Relaxed structures from a DFT study of Ge on Mo's site at the 1/2⟨111⟩ screw dislocation in Mo (Im-3m)

They can include metastable forms and reference structures, such as a clean host or a free molecule. Learned potentials proposed many of the starting structures, and made any amorphous part.

The defect in the perfect supercell (GeMo215), relaxed in PBEsol with the first 36 atoms held:
216
Lattice="20.444 0 -0.9035 11.4997 19.9182 0 0 0 8.1315" pbc="T T T"
Mo 7.667 8.853 0
Mo 11.5 11.066 0
Mo 23 13.279 0
Mo 19.166 15.492 0
Mo 10.222 8.853 0.904
Mo 6.389 11.066 0.904
Mo 17.889 13.279 0.904
Mo 21.722 15.492 0.904
Mo 8.944 6.639 1.807
Mo 8.944 11.066 1.807
Mo 20.444 13.279 1.807
Mo 20.444 17.705 1.807
Mo 7.667 8.853 2.711
Mo 11.5 11.066 2.711
Mo 23 13.279 2.711
Mo 19.166 15.492 2.711
Mo 10.222 8.853 3.614
Mo 6.389 11.066 3.614
Mo 17.889 13.279 3.614
Mo 21.722 15.492 3.614
Mo 8.944 6.639 4.518
Mo 8.944 11.066 4.518
Mo 20.444 13.279 4.518
Mo 20.444 17.705 4.518
Mo 7.667 8.853 5.421
Mo 11.5 11.066 5.421
Mo 23 13.279 5.421
Mo 19.166 15.492 5.421
Mo 10.222 8.853 6.325
Mo 6.389 11.066 6.325
Mo 17.889 13.279 6.325
Mo 21.722 15.492 6.325
Mo 8.944 6.639 7.228
Mo 8.944 11.066 7.228
Mo 20.444 13.279 7.228
Mo 20.444 17.705 7.228
Mo 7.665 0.001 0.001
Mo 15.331 -0.001 0.003
Mo 3.834 2.214 -0.002
Mo 11.505 2.213 -0.001
Ge 19.166 2.213 0
Mo 7.666 4.426 0.001
Mo 15.331 4.428 0.002
Mo 11.5 6.639 0
Mo 19.167 6.64 0.001
Mo 15.336 8.85 0.002
Mo 22.998 8.85 -0.002
Mo 19.167 11.064 0
Mo 7.666 13.28 0.002
Mo 15.335 13.276 0
Mo 11.499 15.495 0.001
Mo 26.835 15.495 0.003
Mo 15.33 17.706 -0.001
Mo 23 17.707 0
Mo 2.558 -0.001 0.903
Mo 10.223 0.001 0.903
Mo 6.383 2.214 0.906
Mo 14.055 2.213 0.907
Mo 2.558 4.428 0.902
Mo 10.223 4.426 0.903
Mo 17.876 4.446 0.917
Mo 6.388 6.638 0.904
Mo 14.058 6.639 0.905
Mo 21.721 6.639 0.903
Mo 17.889 8.85 0.903
Mo 14.054 11.069 0.904
Mo 21.723 11.065 0.902
Mo 10.222 13.281 0.904
Mo 25.554 13.278 0.904
Mo 14.053 15.495 0.902
Mo 29.388 15.496 0.905
Mo 10.222 17.706 0.904
Mo 17.888 17.706 0.904
Mo 25.557 17.706 0.905
Mo 29.377 19.902 0.917
Mo 5.108 0.002 1.808
Mo 12.779 0.001 1.809
Mo 20.43 0.022 1.795
Mo 1.297 2.215 1.818
Mo 8.948 2.213 1.807
Mo 16.633 2.213 1.797
Mo 5.108 4.425 1.808
Mo 12.778 4.426 1.808
Mo 20.432 4.405 1.795
Mo 16.612 6.638 1.81
Mo 5.111 8.853 1.807
Mo 12.777 8.854 1.808
Mo 20.444 8.851 1.807
Mo 16.611 11.064 1.808
Mo 24.278 11.067 1.807
Mo 12.778 13.28 1.808
Mo 16.61 15.492 1.806
Mo 24.277 15.493 1.808
Mo 12.777 17.705 1.807
Mo 28.111 17.708 1.81
Mo 7.668 0.001 2.711
Mo 15.332 0 2.713
Mo 3.829 2.214 2.712
Mo 11.501 2.213 2.71
Mo 19.163 2.212 2.735
Mo 7.668 4.425 2.711
Mo 15.332 4.426 2.714
Mo 22.998 4.428 2.711
Mo 3.832 6.639 2.709
Mo 11.501 6.64 2.712
Mo 19.167 6.64 2.711
Mo 22.998 8.85 2.709
Mo 15.331 8.855 2.714
Mo 19.167 11.063 2.711
Mo 7.666 13.28 2.711
Mo 15.332 13.28 2.71
Mo 11.499 15.496 2.712
Mo 26.832 15.49 2.714
Mo 15.332 17.706 2.71
Mo 23.001 17.705 2.712
Mo 2.555 0 3.614
Mo 10.221 -0.001 3.613
Mo 17.887 -0.001 3.621
Mo 6.392 2.213 3.616
Mo 14.07 2.213 3.61
Mo 10.221 4.428 3.613
Mo 17.887 4.429 3.619
Mo 6.388 6.638 3.615
Mo 14.061 6.638 3.613
Mo 21.716 6.629 3.606
Mo 17.888 8.848 3.613
Mo 14.057 11.066 3.615
Mo 21.723 11.067 3.612
Mo 10.22 13.282 3.615
Mo 25.556 13.281 3.615
Mo 14.054 15.493 3.613
Mo 29.386 15.498 3.613
Mo 10.221 17.706 3.616
Mo 17.887 17.706 3.615
Mo 25.559 17.707 3.614
Mo 5.107 0.004 4.516
Mo 12.78 0.004 4.52
Mo 1.281 2.213 4.52
Mo 8.944 2.213 4.518
Mo 16.607 2.214 4.516
Mo 5.108 4.423 4.516
Mo 12.781 4.423 4.52
Mo 20.446 4.429 4.512
Mo 16.619 6.627 4.524
Mo 24.273 6.638 4.519
Mo 20.446 8.848 4.519
Mo 5.112 8.853 4.515
Mo 12.776 8.854 4.52
Mo 16.612 11.068 4.519
Mo 24.277 11.064 4.518
Mo 12.776 13.278 4.516
Mo 16.613 15.492 4.515
Mo 24.276 15.492 4.52
Mo 12.769 17.719 4.512
Mo 28.116 17.717 4.526
Mo 0.001 -0.002 5.417
Mo 7.667 -0.001 5.423
Mo 15.334 -0.001 5.422
Mo 3.818 2.214 5.426
Mo 11.496 2.213 5.42
Mo 19.17 2.216 5.397
Mo 7.667 4.428 5.423
Mo 15.334 4.427 5.422
Mo 11.501 6.639 5.421
Mo 19.167 6.64 5.42
Mo 15.334 8.852 5.423
Mo 23.001 8.855 5.418
Mo 19.168 11.063 5.42
Mo 7.666 13.278 5.423
Mo 15.331 13.279 5.42
Mo 11.5 15.497 5.423
Mo 26.835 15.495 5.423
Mo 15.328 17.707 5.422
Mo 23.001 17.706 5.421
Mo 2.556 0.001 6.322
Mo 10.22 0.002 6.324
Mo 17.9 0.022 6.338
Mo 6.387 2.213 6.326
Mo 14.059 2.213 6.324
Mo 21.699 2.214 6.336
Mo 2.556 4.427 6.322
Mo 10.221 4.425 6.325
Mo 17.902 4.406 6.338
Mo 6.387 6.639 6.324
Mo 14.056 6.639 6.326
Mo 21.722 6.637 6.323
Mo 17.889 8.85 6.324
Mo 14.056 11.065 6.325
Mo 21.723 11.065 6.324
Mo 10.221 13.282 6.325
Mo 25.555 13.278 6.325
Mo 14.057 15.491 6.322
Mo 10.222 17.706 6.325
Mo 17.887 17.705 6.324
Mo 25.556 17.706 6.327
Mo 5.11 0.001 7.228
Mo 12.781 0.001 7.228
Mo 8.94 2.213 7.229
Mo 16.591 2.213 7.218
Mo 5.109 4.426 7.227
Mo 12.78 4.425 7.228
Mo 20.455 4.443 7.215
Mo 16.611 6.64 7.229
Mo 24.275 6.64 7.227
Mo 20.445 8.85 7.227
Mo 5.112 8.852 7.228
Mo 12.778 8.853 7.229
Mo 16.611 11.066 7.228
Mo 24.279 11.067 7.228
Mo 12.777 13.281 7.228
Mo 8.944 15.494 7.229
Mo 16.611 15.491 7.228
Mo 24.278 15.492 7.229
Mo 12.776 17.707 7.226
Mo 28.111 17.706 7.23
Mo 11.512 19.9 8.12
